Relaxed structures from a DFT study of the asymmetric 33.6° grain boundary (-2 -13 5)/(-3 -3 2) (Σ33) in fcc Rh

They can include metastable forms and reference structures, such as a clean host or a free molecule. Learned potentials proposed many of the starting structures, and made any amorphous part.

A form of the boundary (Rh232), relaxed in r2SCAN:
232
Lattice="8.0623 0 0.004 0 12.6052 -0.0094 2.0679 -3.4852 32.0689" pbc="T T T"
Rh 1.57 4.583 0.064
Rh 4.703 1.143 0.194
Rh 7.838 10.314 0.34
Rh 2.912 6.874 0.471
Rh 6.048 3.438 0.609
Rh 1.119 -0.001 0.744
Rh 4.253 9.166 0.874
Rh 7.392 5.731 1.018
Rh 2.461 2.286 1.151
Rh 5.599 11.464 1.289
Rh 0.674 8.019 1.401
Rh 3.805 4.584 1.548
Rh 6.943 1.147 1.691
Rh 2.009 10.311 1.832
Rh 5.153 6.884 1.969
Rh 0.226 3.435 2.082
Rh 3.357 -0.001 2.233
Rh 6.492 9.171 2.371
Rh 1.567 5.732 2.508
Rh 4.709 2.284 2.609
Rh 7.832 11.459 2.767
Rh 2.908 8.021 2.908
Rh 6.049 4.584 3.04
Rh 1.111 1.143 3.194
Rh 4.255 10.309 3.296
Rh 7.394 6.879 3.44
Rh 2.468 3.431 3.57
Rh 5.591 -0.003 3.728
Rh 0.652 9.147 3.837
Rh 3.819 5.736 3.971
Rh 6.947 2.287 4.126
Rh 2.004 11.448 4.236
Rh 5.145 8.027 4.407
Rh 8.287 4.571 4.516
Rh 3.376 1.144 4.656
Rh 6.489 10.313 4.817
Rh 1.561 6.878 4.927
Rh 4.721 3.413 5.015
Rh 7.825 -0.009 5.211
Rh 2.92 9.16 5.336
Rh 6.076 5.747 5.45
Rh 1.133 2.301 5.61
Rh 4.259 11.43 5.73
Rh 7.376 8.012 5.919
Rh 2.479 4.592 5.975
Rh 5.615 1.152 6.166
Rh 0.659 10.265 6.221
Rh 3.812 6.889 6.441
Rh 1.998 0.012 6.643
Rh 6.961 3.418 6.617
Rh 8.291 5.689 6.934
Rh 5.16 9.162 6.88
Rh 3.369 2.34 7.079
Rh 4.742 4.578 7.286
Rh 1.565 8.034 7.356
Rh 6.381 11.449 7.355
Rh 7.827 1.131 7.633
Rh 2.885 10.366 7.756
Rh 4.135 0.065 8.007
Rh 1.221 3.502 8.004
Rh 5.995 6.85 8.007
Rh 7.344 9.167 8.434
Rh 0.618 11.409 8.433
Rh 2.522 5.762 8.516
Rh 5.657 2.205 8.798
Rh 3.735 8.143 8.773
Rh 7.066 4.562 9.186
Rh 8.321 6.836 9.169
Rh 4.435 4.493 9.617
Rh 3.026 2.283 9.729
Rh 8.308 2.25 9.888
Rh 7.016 0.011 10
Rh 1.779 0.036 10.208
Rh 4.435 -0.016 10.339
Rh 3.077 10.261 10.439
Rh 5.753 10.29 10.443
Rh 8.43 10.261 10.622
Rh 1.751 8.017 10.905
Rh 7.046 8.03 10.957
Rh 4.438 7.968 11.071
Rh 3.001 5.69 11.29
Rh 5.769 5.712 11.376
Rh 8.441 5.66 11.388
Rh 4.39 3.346 11.838
Rh 1.711 3.411 11.755
Rh 7.047 3.404 11.768
Rh 3.074 1.118 12.244
Rh 5.758 1.13 12.205
Rh 8.428 1.097 12.197
Rh 7.078 -1.184 12.55
Rh 1.732 -1.184 12.585
Rh 4.393 -1.218 12.61
Rh 3.061 9.13 13.002
Rh 5.739 9.149 12.985
Rh 8.437 9.114 13.004
Rh 1.709 6.842 13.375
Rh 4.387 6.817 13.402
Rh 7.09 6.839 13.395
Rh 3.056 4.548 13.798
Rh 5.743 4.543 13.801
Rh 8.424 4.531 13.807
Rh 1.709 2.255 14.206
Rh 7.102 2.256 14.217
Rh 4.416 2.243 14.266
Rh 8.427 -0.058 14.605
Rh 3.069 -0.044 14.642
Rh 5.751 -0.047 14.597
Rh 1.711 10.269 14.994
Rh 7.097 10.273 15.007
Rh 4.398 10.265 15.057
Rh 3.054 7.982 15.429
Rh 5.745 7.983 15.376
Rh 8.435 7.98 15.46
Rh 1.71 5.688 15.776
Rh 4.394 5.684 15.848
Rh 7.091 5.695 15.835
Rh 3.055 3.401 16.23
Rh 5.752 3.412 16.218
Rh 8.436 3.408 16.29
Rh 1.711 1.116 16.605
Rh 7.092 1.114 16.636
Rh 4.401 1.113 16.689
Rh 5.748 -1.169 17.008
Rh 3.049 -1.177 17.058
Rh 8.435 -1.173 17.071
Rh 7.077 9.14 17.423
Rh 4.395 9.143 17.468
Rh 1.719 9.154 17.46
Rh 3.044 6.84 17.849
Rh 5.73 6.853 17.799
Rh 8.437 6.841 17.859
Rh 7.089 4.548 18.267
Rh 1.722 4.565 18.259
Rh 4.403 4.553 18.264
Rh 3.056 2.257 18.67
Rh 5.759 2.279 18.663
Rh 8.437 2.254 18.69
Rh 4.407 -0.053 19.081
Rh 1.709 -0.018 19.061
Rh 7.085 -0.034 19.063
Rh 3.068 10.28 19.516
Rh 5.753 10.314 19.455
Rh 8.414 10.28 19.48
Rh 7.071 7.978 19.821
Rh 1.718 7.999 19.868
Rh 4.388 7.966 19.861
Rh 5.756 5.75 20.228
Rh 3.099 5.692 20.297
Rh 8.435 5.685 20.311
Rh 1.705 3.436 20.677
Rh 4.376 3.384 20.69
Rh 7.145 3.406 20.775
Rh 5.708 1.128 20.995
Rh 3.1 1.066 21.108
Rh 8.395 1.079 21.161
Rh 1.716 -1.165 21.443
Rh 4.393 -1.194 21.622
Rh 7.069 -1.165 21.627
Rh 5.711 9.112 21.726
Rh 8.367 9.06 21.857
Rh 3.13 9.085 22.065
Rh 1.838 6.846 22.177
Rh 7.12 6.813 22.336
Rh 5.711 4.603 22.448
Rh 1.825 2.26 22.896
Rh 3.08 4.534 22.879
Rh 6.411 0.953 23.292
Rh 4.489 6.891 23.267
Rh 7.624 3.334 23.549
Rh 9.528 -2.313 23.632
Rh 2.802 -0.071 23.631
Rh 4.151 2.246 24.058
Rh 8.925 5.594 24.061
Rh 6.011 9.031 24.058
Rh 7.261 -1.27 24.309
Rh 2.319 7.965 24.433
Rh 3.765 -2.353 24.71
Rh 8.581 1.062 24.709
Rh 5.404 4.518 24.779
Rh 6.777 6.756 24.986
Rh 1.855 3.407 25.131
Rh 4.986 -0.066 25.185
Rh 3.185 5.678 25.448
Rh 8.148 9.084 25.422
Rh 6.334 2.207 25.624
Rh 9.487 -1.169 25.844
Rh 4.531 7.944 25.899
Rh 2.77 1.084 26.146
Rh 7.667 4.504 26.091
Rh 5.887 -2.334 26.335
Rh 9.013 6.795 26.456
Rh 4.07 3.349 26.615
Rh 7.226 -0.064 26.729
Rh 2.321 9.105 26.854
Rh 8.585 2.218 27.138
Rh 5.425 5.683 27.05
Rh 3.657 -1.217 27.248
Rh 6.77 7.952 27.409
Rh 1.859 4.525 27.549
Rh 5.001 1.069 27.658
Rh 8.142 -2.352 27.829
Rh 3.199 6.809 27.94
Rh 6.327 3.36 28.095
Rh 9.494 -0.051 28.228
Rh 4.555 9.099 28.337
Rh 7.678 5.665 28.495
Rh 2.752 2.217 28.625
Rh 5.891 -1.213 28.769
Rh 9.035 7.953 28.872
Rh 4.097 4.512 29.025
Rh 7.238 1.075 29.158
Rh 2.314 -2.363 29.299
Rh 5.437 6.812 29.456
Rh 8.579 3.364 29.557
Rh 3.654 -0.075 29.694
Rh 6.789 9.097 29.832
Rh 9.92 5.661 29.984
Rh 4.993 2.212 30.096
Rh 8.137 -1.215 30.233
Rh 3.203 7.949 30.374
Rh 6.341 4.512 30.517
Rh 9.472 1.077 30.664
Rh 4.547 -2.368 30.776
Rh 7.685 6.81 30.914
Rh 2.754 3.365 31.047
Rh 5.893 -0.07 31.192
Rh 9.027 9.097 31.322
Rh 4.098 5.658 31.456
Rh 7.234 2.222 31.594
Rh 2.308 -1.218 31.725
Rh 5.443 7.953 31.871
Rh 8.576 4.513 32.001

A form of the boundary (Rh229), relaxed in r2SCAN:
229
Lattice="8.0623 0 0.0025 0 12.6052 0.0093 -3.3357 2.4745 31.6149" pbc="T T T"
Rh 4.031 0 0
Rh 7.173 9.174 0.138
Rh 2.241 5.742 0.286
Rh 5.369 2.276 0.376
Rh 0.451 11.469 0.545
Rh 3.59 8.026 0.678
Rh 6.706 4.575 0.828
Rh 1.796 1.153 0.953
Rh 4.935 10.318 1.078
Rh 0.002 6.874 1.211
Rh 3.13 3.428 1.359
Rh 6.261 12.593 1.494
Rh 1.354 9.16 1.609
Rh 4.48 5.728 1.749
Rh 7.601 2.277 1.873
Rh 2.684 11.458 2.042
Rh 5.832 8.013 2.134
Rh 0.9 4.573 2.275
Rh 4.025 1.142 2.449
Rh 7.176 10.309 2.558
Rh 2.24 6.874 2.708
Rh 5.361 3.412 2.822
Rh 0.464 12.618 2.982
Rh 3.599 9.176 3.105
Rh 6.728 5.739 3.227
Rh 1.782 2.287 3.398
Rh 4.929 11.454 3.532
Rh 0.03 8.023 3.639
Rh 3.146 4.58 3.765
Rh 6.283 1.106 3.887
Rh 1.341 10.3 4.039
Rh 4.515 6.907 4.163
Rh -0.445 3.438 4.282
Rh 5.861 9.124 4.548
Rh 2.678 12.607 4.483
Rh 0.865 5.723 4.717
Rh 3.937 2.274 4.948
Rh 7.204 11.48 4.992
Rh 5.361 4.605 5.213
Rh 2.233 8.052 5.156
Rh 0.451 1.152 5.55
Rh 3.567 10.278 5.576
Rh 6.781 6.902 5.713
Rh 1.733 3.451 5.762
Rh 4.901 12.619 5.964
Rh 6.174 2.376 6.089
Rh 3.154 5.833 6.068
Rh 0.05 9.168 6.208
Rh 1.405 11.406 6.358
Rh 4.498 8.05 6.693
Rh 5.846 10.287 6.774
Rh -0.439 4.523 6.85
Rh 1.029 6.794 7.083
Rh 5.384 5.653 7.498
Rh 3.354 3.981 7.648
Rh 4.394 1.752 7.9
Rh 1.76 1.878 7.852
Rh -0.806 1.818 8.078
Rh 3.088 12.127 8.197
Rh 0.333 12.148 8.417
Rh 5.795 12.229 8.39
Rh 1.697 9.87 8.574
Rh 4.287 9.818 8.713
Rh -0.888 9.78 8.767
Rh 3 7.508 8.926
Rh 5.715 7.61 9.121
Rh 0.305 7.556 9.239
Rh 1.668 5.255 9.331
Rh -0.975 5.213 9.445
Rh 4.32 5.249 9.672
Rh 0.386 3.003 9.938
Rh 5.741 2.963 9.927
Rh 3.048 2.944 9.978
Rh 1.718 13.288 10.341
Rh -0.999 13.283 10.414
Rh 4.386 13.267 10.364
Rh 3.029 10.983 10.703
Rh 5.726 10.976 10.735
Rh 0.36 10.985 10.759
Rh 1.7 8.696 11.12
Rh 4.37 8.691 11.123
Rh -1.018 8.694 11.181
Rh 0.346 6.391 11.547
Rh 3.01 6.416 11.526
Rh 5.736 6.406 11.55
Rh -0.984 4.114 11.928
Rh 1.705 4.121 11.957
Rh 4.396 4.103 11.996
Rh 0.368 1.826 12.368
Rh 3.04 1.807 12.378
Rh 5.726 1.826 12.396
Rh -0.988 12.116 12.778
Rh 1.699 12.126 12.775
Rh 4.375 12.121 12.765
Rh 3.035 9.836 13.142
Rh 0.356 9.83 13.17
Rh 5.711 9.838 13.183
Rh -0.986 7.547 13.592
Rh 1.691 7.546 13.574
Rh 4.373 7.543 13.555
Rh 0.358 5.257 13.978
Rh 3.043 5.268 13.991
Rh 5.736 5.26 13.983
Rh -0.985 2.974 14.386
Rh 1.704 2.979 14.393
Rh 4.385 2.968 14.41
Rh 0.354 13.285 14.781
Rh 3.042 13.274 14.807
Rh 5.727 13.281 14.791
Rh -0.995 10.978 15.191
Rh 1.696 10.983 15.192
Rh 4.381 10.988 15.197
Rh 0.35 8.695 15.614
Rh 3.04 8.693 15.596
Rh 5.722 8.694 15.597
Rh -0.985 6.409 16.017
Rh 1.697 6.41 16.018
Rh 4.387 6.408 16
Rh 0.356 4.116 16.417
Rh 3.041 4.12 16.422
Rh 5.732 4.125 16.423
Rh -0.99 1.822 16.823
Rh 1.694 1.829 16.807
Rh 4.383 1.818 16.833
Rh 0.352 12.135 17.204
Rh 3.032 12.124 17.221
Rh 5.722 12.13 17.228
Rh -1 9.843 17.631
Rh 1.694 9.835 17.623
Rh 4.379 9.846 17.636
Rh 3.046 7.557 18.04
Rh 5.722 7.557 18.022
Rh 0.364 7.56 18.059
Rh -0.975 5.265 18.431
Rh 4.38 5.273 18.444
Rh 1.702 5.267 18.472
Rh 0.362 2.982 18.85
Rh 3.038 2.977 18.839
Rh 5.725 2.988 18.836
Rh -0.989 13.277 19.218
Rh 1.696 13.296 19.236
Rh 4.369 13.278 19.246
Rh 0.341 11 19.618
Rh 3.031 10.982 19.657
Rh 5.721 10.989 19.686
Rh -0.999 8.697 20.064
Rh 1.727 8.687 20.088
Rh 4.391 8.712 20.067
Rh 5.754 6.41 20.433
Rh 0.367 6.412 20.491
Rh 3.036 6.407 20.494
Rh -0.99 4.127 20.879
Rh 1.708 4.12 20.911
Rh 4.376 4.118 20.855
Rh 5.736 1.82 21.2
Rh 0.35 1.836 21.25
Rh 3.019 1.815 21.273
Rh 1.689 12.16 21.636
Rh -1.005 12.14 21.687
Rh 4.35 12.101 21.676
Rh 0.416 9.854 21.942
Rh 5.711 9.89 22.169
Rh 3.069 9.848 22.283
Rh 4.431 7.547 22.375
Rh -0.979 7.493 22.493
Rh 1.736 7.595 22.688
Rh 5.625 5.323 22.847
Rh 0.45 5.285 22.901
Rh 3.039 5.233 23.04
Rh -1.059 2.875 23.224
Rh 4.403 2.955 23.197
Rh 1.649 2.976 23.417
Rh 5.543 13.285 23.536
Rh 0.343 13.351 23.714
Rh 2.976 13.225 23.762
Rh 1.383 11.122 23.966
Rh -0.648 9.45 24.116
Rh 3.707 8.309 24.531
Rh -1.11 4.816 24.84
Rh 5.175 10.58 24.764
Rh 0.238 7.053 24.922
Rh 3.332 3.697 25.256
Rh 4.687 5.935 25.406
Rh 1.583 9.27 25.546
Rh -1.437 12.727 25.525
Rh -0.165 2.484 25.65
Rh -2.044 8.201 25.901
Rh 3.004 11.652 25.852
Rh 1.17 4.825 26.038
Rh 4.285 13.951 26.064
Rh -0.624 10.498 26.401
Rh 2.503 7.051 26.458
Rh -2.468 3.623 26.622
Rh 0.799 12.83 26.666
Rh 3.872 9.38 26.897
Rh 2.058 2.496 27.131
Rh -1.125 5.98 27.066
Rh -2.88 11.665 27.33
Rh 0.222 8.196 27.451
Rh 3.396 4.803 27.575
Rh -1.547 13.997 27.727
Rh 1.591 10.523 27.85
Rh 4.706 7.08 27.975
Rh -0.193 3.649 28.082
Rh 2.955 12.817 28.216
Rh -1.991 9.364 28.387
Rh 1.137 5.927 28.509
Rh 4.272 2.485 28.632
Rh -0.625 11.691 28.792
Rh 2.497 8.229 28.906
Rh -2.44 4.794 29.056
Rh 0.711 13.961 29.165
Rh 3.837 10.53 29.339
Rh -1.096 7.09 29.48
Rh 2.053 3.645 29.572
Rh -2.864 12.826 29.741
Rh 0.256 9.375 29.865
Rh 3.383 5.943 30.005
Rh -1.524 2.51 30.12
Rh 1.607 11.675 30.255
Rh 4.735 8.229 30.403
Rh -0.198 4.786 30.536
Rh 2.94 13.95 30.662
Rh -1.969 10.528 30.786
Rh 1.147 7.077 30.936
Rh 4.286 3.634 31.07
Rh -0.632 12.827 31.238
Rh 2.496 9.361 31.328
Rh -2.437 5.929 31.476
